Relaxed structures from a DFT study of an adatom of H on free-standing monolayer WSe2 (2H) under 4% biaxial tension

They can include metastable forms and reference structures, such as a clean host or a free molecule. Learned potentials proposed many of the starting structures, and made any amorphous part.

A slab (HSe72W36, charge +2, net moment 1 μB), relaxed in r2SCAN+rVV10:
109
Lattice="20.5869 0 0 -10.2934 17.8287 0 0 0 19" pbc="T T F"
Se 0.001 1.983 7.848
Se 3.428 1.979 7.807
Se 6.862 1.985 7.785
Se 10.294 1.985 7.779
Se 13.726 1.985 7.785
Se 17.16 1.979 7.807
Se 5.15 4.95 7.785
Se 15.438 4.95 7.785
Se -1.718 4.956 7.793
Se 1.72 4.956 7.793
Se 8.579 4.953 7.78
Se 12.009 4.953 7.779
Se -3.434 7.923 7.78
Se 0.001 7.923 7.782
Se 3.435 7.924 7.78
Se 6.866 7.922 7.78
Se 10.294 7.923 7.78
Se 13.722 7.922 7.779
Se -5.148 10.893 7.78
Se -1.716 10.895 7.778
Se 1.718 10.895 7.778
Se 5.15 10.893 7.78
Se 8.583 10.895 7.785
Se 12.006 10.895 7.785
Se -6.86 13.862 7.793
Se -3.431 13.867 7.782
Se 0.001 13.869 7.778
Se 3.433 13.868 7.782
Se 6.862 13.862 7.793
Se 10.294 13.871 7.807
Se -8.576 16.838 7.849
Se -5.141 16.84 7.793
Se -1.714 16.842 7.78
Se 1.715 16.842 7.78
Se 5.143 16.84 7.793
Se 8.577 16.838 7.849
W 3.459 0.001 9.434
W 6.872 0.004 9.406
W 10.294 0.004 9.399
W 13.716 0.004 9.406
W 17.129 0.002 9.434
W -1.73 2.996 9.433
W 1.731 2.995 9.434
W 5.153 2.975 9.415
W 8.58 2.975 9.401
W 12.008 2.975 9.401
W 15.435 2.975 9.414
W 3.44 5.949 9.406
W 6.867 5.944 9.402
W 10.294 5.943 9.4
W 13.722 5.944 9.401
W 17.148 5.949 9.406
W 0.001 5.952 9.41
W -1.717 8.915 9.399
W 1.718 8.915 9.399
W 5.151 8.913 9.4
W 8.58 8.911 9.402
W 12.008 8.912 9.401
W 15.437 8.912 9.399
W -3.431 11.884 9.399
W 0.001 11.886 9.396
W 3.432 11.884 9.399
W 6.862 11.876 9.406
W 10.295 11.879 9.415
W 13.726 11.876 9.406
W -8.564 14.833 9.434
W 8.565 14.833 9.434
W -5.138 14.853 9.41
W -1.713 14.859 9.399
W 1.715 14.859 9.399
W 5.14 14.853 9.41
W 0 0 9.506
Se 6.874 1.985 11.028
Se 10.294 1.984 11.021
Se 13.714 1.985 11.028
Se -1.727 4.987 11.038
Se 1.728 4.987 11.038
Se 5.156 4.96 11.028
Se 8.582 4.954 11.021
Se 12.007 4.954 11.021
Se 15.432 4.96 11.028
Se -3.434 7.931 11.022
Se 0.001 7.935 11.023
Se 3.436 7.931 11.022
Se 6.865 7.923 11.021
Se 10.294 7.921 11.021
Se 13.723 7.923 11.021
Se -5.142 10.889 11.021
Se -1.714 10.896 11.017
Se 1.716 10.896 11.018
Se 5.144 10.889 11.022
Se 8.577 10.885 11.028
Se 12.012 10.884 11.028
Se -6.838 13.84 11.038
Se 6.84 13.84 11.039
Se -3.421 13.862 11.023
Se 0.001 13.866 11.017
Se 3.423 13.862 11.023
Se -5.111 16.832 11.038
Se -1.707 16.839 11.022
Se 1.709 16.839 11.022
Se 5.112 16.832 11.038
Se 3.451 1.993 11.051
Se 17.137 1.993 11.051
Se 0.001 2.112 11.068
Se 10.294 13.845 11.051
Se -8.465 16.773 11.069
Se 8.465 16.774 11.069
H -0.001 0.001 11.222

A slab (HSe72W36, charge +1), relaxed in r2SCAN+rVV10:
109
Lattice="20.5869 0 0 -10.2934 17.8287 0 0 0 19" pbc="T T F"
Se 3.431 1.98 7.812
Se 6.864 1.985 7.789
Se 10.293 1.984 7.782
Se 13.724 1.985 7.787
Se 17.158 1.98 7.809
Se -1.718 4.959 7.796
Se 1.721 4.959 7.798
Se 5.151 4.951 7.79
Se 8.579 4.953 7.783
Se 12.008 4.953 7.782
Se 15.437 4.951 7.787
Se -3.433 7.925 7.782
Se 0.002 7.926 7.785
Se 3.435 7.925 7.784
Se 6.865 7.922 7.784
Se 10.294 7.922 7.782
Se 13.722 7.922 7.781
Se -5.146 10.892 7.781
Se -1.714 10.895 7.78
Se 1.717 10.894 7.781
Se 5.148 10.891 7.784
Se 8.581 10.892 7.788
Se 12.007 10.892 7.787
Se -6.857 13.859 7.795
Se -3.428 13.865 7.784
Se 0.001 13.866 7.781
Se 3.43 13.865 7.784
Se 6.859 13.859 7.796
Se 10.294 13.868 7.81
Se -5.138 16.838 7.797
Se -1.712 16.84 7.783
Se 1.713 16.84 7.782
Se 5.139 16.838 7.796
Se 0.001 1.984 7.851
Se -8.575 16.837 7.851
Se 8.576 16.836 7.85
W 3.461 0 9.436
W 6.875 0.003 9.41
W 10.294 0.003 9.404
W 13.714 0.003 9.409
W 17.127 0 9.435
W -1.73 2.997 9.435
W 1.731 2.997 9.437
W 5.154 2.975 9.42
W 8.581 2.974 9.407
W 12.007 2.974 9.406
W 15.434 2.975 9.417
W 6.867 5.944 9.408
W 10.294 5.942 9.405
W 13.721 5.944 9.405
W 0.001 5.954 9.414
W 3.441 5.951 9.412
W 17.148 5.951 9.409
W -1.716 8.916 9.404
W 1.718 8.916 9.405
W 5.15 8.912 9.406
W 8.58 8.91 9.407
W 12.009 8.91 9.405
W 15.438 8.912 9.403
W -3.429 11.883 9.403
W 0.001 11.885 9.402
W 3.431 11.883 9.405
W 6.861 11.874 9.411
W 10.295 11.878 9.417
W 13.728 11.873 9.409
W -8.562 14.831 9.435
W 8.564 14.831 9.435
W -5.135 14.85 9.413
W -1.712 14.857 9.404
W 1.714 14.857 9.404
W 5.137 14.851 9.413
W 0 0 9.506
Se 6.875 1.984 11.034
Se 10.295 1.982 11.028
Se 13.713 1.985 11.032
Se -1.728 4.988 11.042
Se 1.728 4.988 11.043
Se 5.157 4.96 11.035
Se 8.582 4.954 11.029
Se 12.007 4.954 11.028
Se 15.431 4.96 11.032
Se -3.435 7.931 11.027
Se 0 7.936 11.03
Se 3.436 7.932 11.03
Se 6.865 7.923 11.029
Se 10.295 7.92 11.028
Se 13.724 7.922 11.027
Se -5.141 10.887 11.027
Se -1.714 10.896 11.025
Se 1.715 10.896 11.026
Se 5.143 10.888 11.029
Se 8.577 10.883 11.033
Se 12.013 10.882 11.032
Se -6.836 13.837 11.041
Se 6.838 13.838 11.042
Se -3.419 13.86 11.029
Se 0.001 13.865 11.025
Se 3.421 13.861 11.03
Se -5.108 16.83 11.042
Se -1.706 16.837 11.028
Se 1.708 16.837 11.028
Se 5.11 16.831 11.041
Se 3.452 1.992 11.055
Se 17.135 1.993 11.053
Se -0.001 2.111 11.069
Se 10.295 13.842 11.053
Se -8.465 16.772 11.068
Se 8.464 16.772 11.068
H 20.583 -0.001 11.22

A slab (HSe72W36, charge +1), relaxed in r2SCAN+rVV10:
109
Lattice="20.5869 0 0 -10.2934 17.8287 0 0 0 19" pbc="T T F"
Se 3.453 1.986 7.216
Se 6.87 1.983 7.215
Se 10.294 1.982 7.216
Se 13.717 1.983 7.215
Se 17.133 1.987 7.214
Se -1.731 4.97 7.214
Se 1.732 4.969 7.214
Se 5.156 4.957 7.223
Se 8.582 4.955 7.213
Se 12.006 4.955 7.214
Se 15.432 4.957 7.223
Se -3.438 7.93 7.215
Se 0 7.921 7.224
Se 3.438 7.93 7.215
Se 6.867 7.925 7.214
Se 10.294 7.924 7.216
Se 13.72 7.925 7.214
Se -5.148 10.895 7.217
Se -1.716 10.895 7.214
Se 1.717 10.895 7.215
Se 5.149 10.895 7.217
Se 8.58 10.892 7.215
Se 12.008 10.892 7.216
Se -6.86 13.859 7.218
Se -3.431 13.867 7.216
Se 0.001 13.867 7.217
Se 3.433 13.866 7.215
Se 6.862 13.859 7.218
Se 10.294 13.857 7.226
Se -8.572 16.816 7.217
Se -5.15 16.839 7.226
Se -1.714 16.839 7.214
Se 1.717 16.839 7.215
Se 5.151 16.84 7.226
Se 8.572 16.817 7.218
Se 0.001 1.981 7.307
W 3.424 0.004 8.846
W 6.869 0.003 8.839
W 10.295 -0.001 8.837
W 13.72 0.005 8.839
W 17.163 0.006 8.845
W 5.163 2.97 8.844
W 8.581 2.976 8.837
W 12.007 2.976 8.837
W 15.424 2.97 8.843
W 0.001 5.934 8.843
W 6.873 5.948 8.839
W 10.294 5.943 8.837
W 13.715 5.949 8.839
W -3.438 5.958 8.843
W 3.439 5.958 8.844
W -1.722 8.917 8.838
W 1.723 8.917 8.838
W 5.153 8.914 8.838
W 8.579 8.914 8.838
W 12.009 8.914 8.838
W 15.435 8.914 8.838
W -3.43 11.886 8.838
W 0 11.883 8.837
W 3.431 11.886 8.837
W 6.866 11.881 8.839
W 10.294 11.875 8.842
W 13.722 11.881 8.839
W -8.568 14.844 8.847
W 5.148 14.85 8.84
W 8.57 14.845 8.847
W -5.147 14.85 8.84
W -1.717 14.859 8.837
W 1.719 14.858 8.837
W 1.802 3.022 8.852
W 18.784 3.022 8.851
W 10.293 17.73 8.855
Se -0.003 1.986 10.301
Se 3.47 1.982 10.477
Se 6.878 1.981 10.463
Se 10.294 1.982 10.458
Se 13.711 1.982 10.464
Se 17.117 1.984 10.477
Se -1.735 4.986 10.476
Se 1.736 4.987 10.477
Se 5.161 4.961 10.461
Se 8.583 4.955 10.461
Se 12.005 4.955 10.461
Se 15.427 4.96 10.46
Se -3.439 7.936 10.463
Se 0 7.927 10.455
Se 3.439 7.936 10.464
Se 6.868 7.926 10.461
Se 10.294 7.923 10.458
Se 13.72 7.926 10.462
Se -5.147 10.894 10.459
Se -1.715 10.896 10.46
Se 1.716 10.896 10.46
Se 5.148 10.894 10.459
Se 8.579 10.889 10.463
Se 12.009 10.889 10.463
Se -6.854 13.854 10.466
Se -3.428 13.866 10.461
Se 0.001 13.867 10.456
Se 3.43 13.865 10.461
Se 6.856 13.853 10.466
Se 10.294 13.851 10.464
Se -8.558 16.805 10.48
Se -5.143 16.837 10.457
Se -1.712 16.838 10.46
Se 1.715 16.838 10.46
Se 5.144 16.837 10.457
Se 8.558 16.805 10.479
H -0.012 1.994 11.787

A slab (HSe72W36, net moment 1 μB), relaxed in r2SCAN+rVV10:
109
Lattice="20.5869 0 0 -10.2934 17.8287 0 0 0 19" pbc="T T F"
Se 3.436 1.982 7.794
Se 6.867 1.982 7.778
Se 10.294 1.983 7.772
Se 13.722 1.983 7.778
Se 17.152 1.983 7.794
Se -1.72 4.964 7.784
Se 1.721 4.964 7.784
Se 5.151 4.954 7.778
Se 8.581 4.953 7.771
Se 12.008 4.953 7.771
Se 15.437 4.954 7.779
Se -3.433 7.929 7.77
Se 0 7.93 7.774
Se 3.434 7.929 7.769
Se 6.866 7.922 7.771
Se 10.294 7.921 7.771
Se 13.723 7.922 7.772
Se -5.142 10.891 7.77
Se -1.714 10.896 7.77
Se 1.714 10.896 7.769
Se 5.143 10.89 7.77
Se 8.579 10.891 7.778
Se 12.01 10.891 7.778
Se -6.853 13.857 7.785
Se -3.425 13.863 7.775
Se 0.001 13.865 7.77
Se 3.426 13.863 7.774
Se 6.854 13.856 7.783
Se 10.294 13.862 7.794
Se -5.133 16.835 7.785
Se -1.709 16.837 7.77
Se 1.71 16.837 7.77
Se 5.135 16.836 7.784
Se 0.001 1.978 7.865
Se -8.58 16.839 7.866
Se 8.581 16.839 7.865
W 3.483 0.011 9.424
W 10.294 0 9.391
W 13.708 -0.002 9.396
W 17.106 0.011 9.423
W 1.752 3.01 9.423
W 5.154 2.974 9.402
W 8.582 2.975 9.393
W 12.006 2.975 9.393
W 15.434 2.975 9.403
W 18.836 3.01 9.424
W 6.869 5.944 9.393
W 10.294 5.942 9.392
W 13.72 5.944 9.393
W -3.438 5.958 9.396
W 0.001 5.958 9.4
W 3.439 5.958 9.396
W -5.147 8.913 9.391
W -1.717 8.92 9.392
W 1.718 8.92 9.391
W 5.148 8.913 9.39
W 8.58 8.909 9.392
W 12.008 8.909 9.393
W -6.852 11.871 9.396
W -3.427 11.881 9.392
W 0.001 11.885 9.391
W 3.428 11.881 9.391
W 6.853 11.871 9.395
W 10.294 11.878 9.402
W -5.132 14.848 9.401
W 5.133 14.849 9.4
W 8.562 14.807 9.423
W 12.025 14.807 9.424
W -1.709 14.856 9.392
W 1.71 14.856 9.392
W -3.413 17.827 9.396
W 0.001 0 9.539
Se 3.458 1.996 11.041
Se 6.876 1.983 11.015
Se 10.294 1.982 11.012
Se 13.712 1.983 11.015
Se 17.13 1.996 11.042
Se 0.001 2.133 11.048
Se -1.729 4.996 11.028
Se 1.731 4.996 11.027
Se 5.156 4.962 11.015
Se 8.582 4.954 11.013
Se 12.006 4.954 11.014
Se 15.432 4.962 11.015
Se -3.434 7.935 11.015
Se 0.001 7.939 11.014
Se 3.435 7.935 11.014
Se 6.864 7.923 11.011
Se 10.294 7.92 11.013
Se 13.723 7.923 11.012
Se -5.138 10.886 11.015
Se -1.713 10.896 11.013
Se 1.714 10.896 11.012
Se 5.139 10.886 11.014
Se 8.574 10.882 11.015
Se 12.014 10.882 11.015
Se -6.831 13.832 11.028
Se 6.831 13.832 11.027
Se 10.293 13.836 11.041
Se -3.417 13.858 11.014
Se 0.001 13.864 11.013
Se 3.418 13.858 11.014
Se -8.445 16.762 11.049
Se -5.101 16.828 11.028
Se -1.703 16.835 11.015
Se 1.705 16.835 11.015
Se 5.102 16.828 11.027
Se 8.446 16.761 11.048
H 0 -0.001 11.231

A slab (HSe72W36, net moment 1 μB), relaxed in r2SCAN+rVV10:
109
Lattice="20.5869 0 0 -10.2934 17.8287 0 0 0 19" pbc="T T F"
Se 0.001 1.976 7.326
Se 3.432 1.978 7.314
Se 6.863 1.979 7.307
Se 10.294 1.979 7.307
Se 13.724 1.978 7.313
Se 17.155 1.976 7.326
Se 5.147 4.95 7.302
Se 8.579 4.949 7.301
Se 12.009 4.95 7.302
Se -1.715 4.951 7.308
Se 1.717 4.954 7.303
Se 15.44 4.954 7.303
Se -3.43 7.925 7.301
Se 0 7.925 7.301
Se 3.429 7.923 7.299
Se 6.861 7.919 7.295
Se 10.296 7.919 7.296
Se 13.728 7.923 7.299
Se -5.144 10.897 7.302
Se -1.715 10.898 7.304
Se 1.714 10.897 7.302
Se 5.136 10.885 7.293
Se 8.579 10.887 7.291
Se 12.021 10.885 7.293
Se 6.825 13.841 7.266
Se 10.331 13.841 7.267
Se -6.862 13.873 7.313
Se -3.431 13.869 7.308
Se 0 13.87 7.308
Se 3.431 13.873 7.313
Se -5.15 16.84 7.315
Se -1.715 16.839 7.31
Se 1.72 16.84 7.314
Se -8.587 16.85 7.333
Se 5.158 16.851 7.333
Se 8.579 16.835 7.39
W 8.577 14.756 8.847
W 3.433 0.001 8.942
W 6.863 0.001 8.931
W 10.293 0.001 8.93
W 13.724 0.002 8.942
W -1.716 2.981 8.939
W 1.723 2.984 8.932
W 5.15 2.973 8.928
W 8.578 2.971 8.925
W 12.007 2.973 8.928
W 15.433 2.983 8.932
W -3.432 5.947 8.924
W 0.002 5.947 8.924
W 3.433 5.945 8.922
W 6.863 5.942 8.92
W 10.294 5.942 8.92
W 13.724 5.945 8.922
W -5.146 8.915 8.921
W -1.715 8.916 8.922
W 1.715 8.915 8.921
W 5.146 8.911 8.917
W 8.578 8.908 8.913
W 12.011 8.911 8.918
W -6.862 11.881 8.923
W -3.431 11.887 8.926
W 0 11.886 8.925
W 3.431 11.882 8.922
W 6.852 11.875 8.907
W 10.306 11.875 8.907
W -8.581 14.86 8.936
W -5.143 14.857 8.932
W -1.715 14.857 8.93
W 1.713 14.858 8.932
W 5.15 14.86 8.935
W 0.017 0.024 8.982
W 17.14 0.025 8.981
Se 6.865 1.984 10.549
Se 10.292 1.984 10.549
Se 1.721 4.967 10.547
Se 5.149 4.957 10.544
Se 8.578 4.955 10.542
Se 12.008 4.957 10.544
Se 15.436 4.966 10.547
Se -3.431 7.928 10.543
Se 0.001 7.928 10.543
Se 3.433 7.926 10.541
Se 6.864 7.924 10.538
Se 10.293 7.924 10.538
Se 13.724 7.925 10.541
Se -5.147 10.894 10.544
Se -1.715 10.895 10.545
Se 1.717 10.894 10.544
Se 5.148 10.889 10.539
Se 8.579 10.891 10.525
Se 12.009 10.889 10.54
Se -6.862 13.861 10.548
Se 3.432 13.861 10.548
Se 6.874 13.855 10.528
Se 10.282 13.855 10.528
Se 0.017 2.021 10.566
Se 3.439 1.989 10.555
Se 13.718 1.989 10.555
Se 17.138 2.021 10.566
Se -1.715 4.967 10.55
Se -3.429 13.864 10.551
Se -0.001 13.864 10.55
Se -8.559 16.83 10.574
Se -5.14 16.837 10.556
Se -1.715 16.838 10.55
Se 1.71 16.837 10.555
Se 5.13 16.831 10.573
Se 8.578 16.977 10.702
H 18.871 0.295 11.734

A slab (HSe72W36, net moment 1 μB), relaxed in r2SCAN+rVV10:
109
Lattice="20.5869 0 0 -10.2934 17.8287 0 0 0 19" pbc="T T F"
Se 0.017 2.007 7.229
Se 3.44 1.989 7.238
Se 6.867 1.983 7.229
Se 10.291 1.984 7.229
Se 13.717 1.986 7.24
Se 17.14 2.003 7.226
Se -1.716 4.955 7.239
Se 1.723 4.963 7.229
Se 5.151 4.954 7.23
Se 8.579 4.952 7.23
Se 12.006 4.953 7.229
Se 15.435 4.962 7.23
Se -3.431 7.926 7.228
Se 0 7.926 7.229
Se 3.431 7.924 7.229
Se 6.863 7.919 7.23
Se 10.294 7.919 7.23
Se 13.725 7.923 7.23
Se -5.144 10.893 7.229
Se -1.715 10.895 7.229
Se 1.714 10.894 7.229
Se 5.141 10.884 7.229
Se 8.576 10.884 7.238
Se 12.013 10.885 7.233
Se 6.849 13.839 7.23
Se 10.307 13.841 7.231
Se -6.857 13.864 7.236
Se -3.428 13.865 7.229
Se -0.001 13.866 7.228
Se 3.429 13.866 7.239
Se -8.549 16.84 7.23
Se -5.136 16.84 7.233
Se -1.714 16.839 7.23
Se 1.706 16.839 7.23
Se 5.12 16.841 7.226
Se 8.578 16.838 7.326
W 6.864 5.942 8.85
W -5.145 8.914 8.849
W -1.716 8.914 8.849
W 1.715 8.915 8.849
W -3.429 11.885 8.849
W 0 11.886 8.849
W -1.714 14.856 8.849
W 3.449 0.003 8.856
W 6.869 0.004 8.85
W 10.291 0.004 8.85
W 0.096 0.06 8.86
W 17.057 0.058 8.86
W 1.726 2.994 8.855
W 5.156 2.976 8.852
W 8.579 2.972 8.85
W 12 2.977 8.852
W 15.436 2.989 8.856
W 18.868 2.968 8.855
W 0.007 5.949 8.851
W 3.436 5.947 8.85
W 10.293 5.942 8.85
W 13.72 5.944 8.85
W -3.437 5.95 8.851
W 5.145 8.908 8.85
W 8.579 8.903 8.852
W 12.009 8.906 8.85
W -6.857 11.879 8.851
W 3.43 11.876 8.851
W 6.848 11.867 8.855
W 10.301 11.869 8.856
W 8.575 14.744 8.86
W -8.573 14.854 8.855
W -5.139 14.856 8.851
W 1.706 14.858 8.851
W 5.148 14.862 8.855
W 3.414 17.824 8.856
Se 8.579 16.838 10.288
Se 0.02 2.02 10.483
Se 3.444 1.991 10.471
Se 6.868 1.983 10.471
Se 10.29 1.983 10.472
Se 13.712 1.988 10.469
Se 17.138 2.017 10.487
Se -1.716 4.96 10.465
Se 1.724 4.969 10.474
Se 5.151 4.956 10.47
Se 8.579 4.952 10.47
Se 12.005 4.955 10.472
Se 15.434 4.968 10.473
Se -3.43 7.928 10.47
Se 0 7.928 10.469
Se 3.43 7.925 10.47
Se 6.862 7.918 10.47
Se 10.295 7.918 10.471
Se 13.726 7.923 10.469
Se -5.142 10.893 10.469
Se -1.715 10.895 10.468
Se 1.712 10.893 10.469
Se 5.136 10.88 10.474
Se 8.576 10.879 10.471
Se 12.018 10.881 10.471
Se 6.839 13.83 10.483
Se 10.317 13.832 10.482
Se -6.853 13.861 10.468
Se -3.426 13.864 10.469
Se -0.003 13.864 10.47
Se 3.425 13.863 10.465
Se -8.536 16.836 10.482
Se -5.13 16.838 10.471
Se -1.714 16.838 10.469
Se 1.7 16.836 10.473
Se 5.107 16.837 10.487
H 8.57 16.84 11.774

A slab (HSe72W36, charge +1), relaxed in HSE06:
109
Lattice="20.5122 0 0 -10.2561 17.7641 0 0 0 19" pbc="T T F"
Se 3.417 1.973 7.814
Se 6.838 1.978 7.793
Se 10.255 1.976 7.786
Se 13.673 1.977 7.79
Se 17.095 1.974 7.81
Se -1.713 4.943 7.798
Se 1.714 4.942 7.801
Se 5.131 4.933 7.794
Se 8.547 4.935 7.787
Se 11.963 4.935 7.785
Se 15.38 4.934 7.79
Se -3.421 7.897 7.785
Se 0 7.898 7.79
Se 3.421 7.896 7.789
Se 6.838 7.893 7.788
Se 10.255 7.893 7.785
Se 13.672 7.894 7.784
Se -5.128 10.853 7.785
Se -1.709 10.856 7.785
Se 1.709 10.855 7.787
Se 5.127 10.851 7.788
Se 8.548 10.852 7.791
Se 11.962 10.853 7.79
Se -6.833 13.809 7.798
Se -3.416 13.815 7.788
Se 0 13.816 7.785
Se 3.416 13.814 7.788
Se 6.832 13.808 7.798
Se 10.256 13.817 7.811
Se -5.119 16.777 7.799
Se -1.707 16.778 7.787
Se 1.706 16.778 7.785
Se 5.119 16.776 7.797
Se 8.543 16.775 7.85
Se 0.001 1.979 7.851
Se -8.543 16.775 7.851
W 3.447 -0.002 9.435
W 6.848 0.002 9.41
W 10.256 0.002 9.404
W 13.663 0.003 9.408
W 17.065 -0.001 9.431
W -1.724 2.986 9.433
W 1.722 2.986 9.436
W 5.134 2.964 9.419
W 8.549 2.963 9.407
W 11.963 2.963 9.405
W 15.378 2.964 9.415
W 0 5.933 9.414
W 3.426 5.929 9.413
W 6.841 5.922 9.408
W 10.256 5.921 9.404
W 13.67 5.922 9.404
W 17.085 5.93 9.408
W -1.711 8.884 9.405
W 1.71 8.884 9.407
W 5.13 8.88 9.407
W 8.547 8.878 9.406
W 11.964 8.878 9.404
W 15.381 8.881 9.403
W -3.418 11.84 9.404
W 0 11.842 9.404
W 3.417 11.84 9.406
W 6.834 11.832 9.41
W 10.256 11.835 9.415
W 13.677 11.831 9.408
W -8.532 14.778 9.432
W -5.118 14.797 9.412
W -1.707 14.803 9.404
W 1.707 14.803 9.404
W 5.118 14.797 9.412
W 8.531 14.779 9.432
W 0 -0.001 9.502
Se 6.85 1.977 11.03
Se 10.257 1.975 11.023
Se 13.663 1.977 11.027
Se 17.072 1.985 11.046
Se 5.137 4.942 11.031
Se 8.551 4.936 11.025
Se 11.963 4.936 11.023
Se 15.374 4.942 11.027
Se -1.723 4.97 11.037
Se 1.72 4.97 11.04
Se -3.424 7.903 11.024
Se -0.002 7.907 11.027
Se 3.422 7.903 11.028
Se 6.839 7.894 11.026
Se 10.256 7.891 11.023
Se 13.673 7.894 11.022
Se -5.124 10.848 11.023
Se 5.123 10.849 11.026
Se 8.544 10.844 11.028
Se 11.968 10.844 11.027
Se -1.709 10.857 11.022
Se 1.707 10.857 11.024
Se -6.813 13.787 11.036
Se -3.408 13.81 11.026
Se 0 13.815 11.022
Se 3.408 13.811 11.026
Se 6.812 13.789 11.037
Se 10.255 13.792 11.047
Se -5.091 16.769 11.038
Se -1.7 16.776 11.025
Se 1.701 16.777 11.024
Se 5.091 16.77 11.035
Se 3.439 1.985 11.05
Se -0.003 2.102 11.061
Se -8.435 16.711 11.062
Se 8.434 16.713 11.06
H -10.245 17.761 11.216

A slab (HSe72W36, charge +1), relaxed in HSE06:
109
Lattice="20.5122 0 0 -10.2561 17.7641 0 0 0 19" pbc="T T F"
Se 3.441 1.98 7.223
Se 6.847 1.976 7.222
Se 10.256 1.975 7.222
Se 13.665 1.976 7.222
Se 17.07 1.98 7.223
Se 5.135 4.939 7.232
Se 8.549 4.937 7.221
Se 11.963 4.937 7.221
Se 15.377 4.939 7.232
Se -1.726 4.952 7.223
Se 1.725 4.952 7.223
Se -3.425 7.903 7.222
Se 0 7.893 7.232
Se 3.424 7.903 7.221
Se 6.841 7.896 7.22
Se 10.256 7.895 7.222
Se 13.671 7.896 7.22
Se -5.129 10.856 7.221
Se -1.71 10.856 7.22
Se 1.709 10.856 7.22
Se 5.128 10.856 7.221
Se 8.547 10.852 7.219
Se 11.965 10.852 7.219
Se -6.834 13.808 7.22
Se -3.419 13.816 7.219
Se 0 13.817 7.221
Se 3.418 13.817 7.22
Se 6.833 13.808 7.221
Se 10.256 13.808 7.23
Se -8.54 16.755 7.222
Se -5.131 16.779 7.231
Se -1.709 16.778 7.22
Se 1.709 16.778 7.22
Se 5.13 16.779 7.231
Se 8.54 16.755 7.222
Se 0 1.975 7.315
W 3.411 0.005 8.848
W 6.844 0.004 8.841
W 10.256 -0.001 8.839
W 13.668 0.004 8.841
W 17.101 0.005 8.848
W 5.145 2.957 8.848
W 8.55 2.965 8.841
W 11.962 2.965 8.841
W 15.367 2.957 8.848
W -3.424 5.939 8.848
W 0 5.913 8.848
W 3.424 5.939 8.848
W 6.847 5.927 8.842
W 10.256 5.922 8.84
W 13.666 5.927 8.842
W -1.716 8.886 8.841
W 1.715 8.887 8.841
W 5.133 8.883 8.84
W 8.547 8.882 8.839
W 11.965 8.882 8.839
W 15.379 8.883 8.84
W -3.418 11.844 8.838
W 0 11.841 8.838
W 3.417 11.844 8.838
W 6.839 11.839 8.839
W 10.256 11.832 8.841
W 13.673 11.839 8.839
W -8.535 14.791 8.846
W -5.128 14.796 8.84
W -1.711 14.805 8.838
W 1.711 14.805 8.838
W 5.127 14.796 8.841
W 8.535 14.791 8.846
W 1.794 3.01 8.857
W 18.717 3.011 8.857
W 10.256 17.666 8.856
Se -0.001 1.975 10.301
Se 3.46 1.974 10.477
Se 6.854 1.973 10.464
Se 10.256 1.974 10.457
Se 13.658 1.973 10.464
Se 17.052 1.974 10.477
Se 5.142 4.943 10.46
Se 8.551 4.937 10.461
Se 11.96 4.937 10.461
Se 15.37 4.943 10.46
Se -1.73 4.97 10.477
Se 1.73 4.971 10.478
Se -3.427 7.911 10.464
Se 0 7.901 10.455
Se 3.426 7.911 10.464
Se 6.842 7.899 10.46
Se 10.256 7.896 10.457
Se 13.67 7.899 10.46
Se -5.128 10.857 10.457
Se -1.71 10.859 10.458
Se 1.709 10.859 10.458
Se 5.128 10.857 10.457
Se 8.546 10.851 10.46
Se 11.966 10.851 10.46
Se -6.828 13.803 10.462
Se -3.416 13.815 10.458
Se 0 13.817 10.454
Se 3.416 13.815 10.458
Se 6.828 13.803 10.463
Se 10.256 13.801 10.458
Se -8.526 16.742 10.476
Se 8.526 16.742 10.477
Se -5.124 16.775 10.455
Se -1.707 16.776 10.458
Se 1.707 16.776 10.459
Se 5.124 16.775 10.455
H -0.003 1.976 11.781
